Relaxed structures: Pd2NiTe6

One point defect at a time was put into Pd2NiTe6: Pd vacancy; Te vacancy. The perfect cell has 27 atoms. Its lattice was held, and the atoms relaxed.

Pd2NiTe6 (P-31m), relaxed in PBEsol:
{"group": "P-31m", "cell": {"a": 6.884, "c": 5.114}, "sites": [["Ni", "1a", 0, 0, 0], ["Pd", "2c", "1/3", "2/3", 0], ["Te", "6k", 0, 0.3211, 0.261]]}

Pd2NiTe6 (P-31m), relaxed in r2SCAN+SOC:
{"group": "P-31m", "cell": {"a": 6.928, "c": 5.356}, "sites": [["Ni", "1a", 0, 0, 0], ["Pd", "2c", "1/3", "2/3", 0], ["Te", "6k", 0, 0.3203, 0.2516]]}

A neutral Pd vacancy in Pd2NiTe6 (P-31m), 27-atom cell, relaxed in r2SCAN:
{"group": "R32", "cell": {"a": 12.015, "c": 15.929}, "sites": [["Ni", "9e", 0, 0.6646, 0.5], ["Pd", "6c", 0, 0, 0.1619], ["Pd", "9e", 0, 0.3305, 0.5], ["Te", "18f", 0.0894, 0.5529, 0.074], ["Te", "18f", 0.1045, 0.8783, 0.0773], ["Te", "18f", 0.107, 0.5565, 0.4207]]}

A neutral Pd vacancy in Pd2NiTe6 (P-31m), 27-atom cell, relaxed in PBEsol:
{"group": "R32", "cell": {"a": 11.923, "c": 15.343}, "sites": [["Ni", "9e", 0, 0.665, 0.5], ["Pd", "6c", 0, 0, 0.1643], ["Pd", "9e", 0, 0.33, 0.5], ["Te", "18f", 0.0966, 0.5569, 0.0747], ["Te", "18f", 0.1063, 0.8802, 0.0773], ["Te", "18f", 0.1071, 0.557, 0.4158]]}

A neutral Pd vacancy in Pd2NiTe6 (P-31m), 27-atom cell, relaxed in r2SCAN+SOC:
{"group": "R32", "cell": {"a": 11.999, "c": 16.067}, "sites": [["Ni", "9e", 0, 0.6642, 0.5], ["Pd", "6c", 0, 0, 0.1614], ["Pd", "9e", 0, 0.3303, 0.5], ["Te", "18f", 0.0898, 0.5533, 0.0751], ["Te", "18f", 0.1042, 0.8777, 0.0776], ["Te", "18f", 0.1075, 0.5565, 0.4209]]}

A neutral Te vacancy in Pd2NiTe6 (P-31m), 27-atom cell, relaxed in r2SCAN:
26
Lattice="6.937 0 5.3098 -3.4685 6.0076 5.3098 -3.4685 -6.0076 5.3098" pbc="T T T"
Te 1.195 -1.689 3.87
Te 4.627 0 3.875
Te 1.195 1.689 3.87
Te -2.243 0 4.034
Te -2.33 -4.14 4.07
Te -2.33 4.14 4.07
Pd 3.47 -1.966 5.315
Pd 3.47 1.966 5.315
Pd -3.477 -2.013 5.351
Ni -0.008 0 5.367
Pd -3.477 2.013 5.351
Te -1.087 -1.99 6.633
Te -1.087 1.99 6.633
Te 2.226 0 6.718
Te 1.099 -1.935 9.31
Te 1.099 1.935 9.31
Te -2.289 0 9.359
Pd -3.416 -2.078 10.537
Pd -3.416 2.078 10.537
Ni -0.018 0 10.635
Te 2.413 -4.143 11.944
Te -1.165 -1.943 11.899
Te -1.165 1.943 11.899
Te 2.413 4.143 11.944
Te 2.198 0 12.025
Ni -0.121 0 15.834

A neutral Te vacancy in Pd2NiTe6 (P-31m), 27-atom cell, relaxed in PBEsol:
26
Lattice="6.8836 0 5.1143 -3.4418 5.9614 5.1143 -3.4418 -5.9614 5.1143" pbc="T T T"
Te 1.174 -1.747 3.713
Te 4.568 0 3.697
Te 1.174 1.747 3.713
Te -2.208 0 3.825
Te -2.319 -4.111 3.874
Te -2.319 4.111 3.874
Ni 6.753 0 5.022
Pd -3.445 -1.995 5.143
Pd 3.446 -1.968 5.144
Pd -3.445 1.995 5.143
Pd 3.446 1.968 5.144
Ni -0.003 0 5.164
Te -1.082 -1.977 6.429
Te -1.082 1.977 6.429
Te 2.212 0 6.496
Te 1.094 -1.929 8.932
Te 1.094 1.929 8.932
Te -2.259 0 8.952
Pd -3.387 -2.062 10.133
Pd -3.387 2.062 10.133
Ni -0.012 0 10.244
Te -1.157 -1.915 11.526
Te -1.157 1.915 11.526
Te 2.391 -4.107 11.556
Te 2.198 0 11.601
Te 2.391 4.107 11.556

A neutral Te vacancy in Pd2NiTe6 (P-31m), 27-atom cell, relaxed in r2SCAN+SOC:
26
Lattice="6.9276 0 5.3558 -3.4638 5.9995 5.3558 -3.4638 -5.9995 5.3558" pbc="T T T"
Te 1.191 -1.704 3.911
Te 4.607 0 3.91
Te 1.191 1.704 3.911
Te -2.328 -4.136 4.114
Te -2.236 0 4.072
Te -2.328 4.136 4.114
Ni 6.798 0 5.257
Pd -3.47 -2.008 5.396
Pd 3.464 -1.969 5.36
Ni -0.003 0 5.405
Pd -3.47 2.008 5.396
Pd 3.464 1.969 5.36
Te -1.083 -1.984 6.683
Te -1.083 1.984 6.683
Te 2.224 0 6.762
Te 1.101 -1.929 9.398
Te -2.284 0 9.45
Te 1.101 1.929 9.398
Pd -3.411 -2.072 10.632
Pd -3.411 2.072 10.632
Ni -0.014 0 10.73
Te 2.404 -4.136 12.037
Te -1.162 -1.939 12.001
Te -1.162 1.939 12.001
Te 2.404 4.136 12.037
Te 2.2 0 12.125
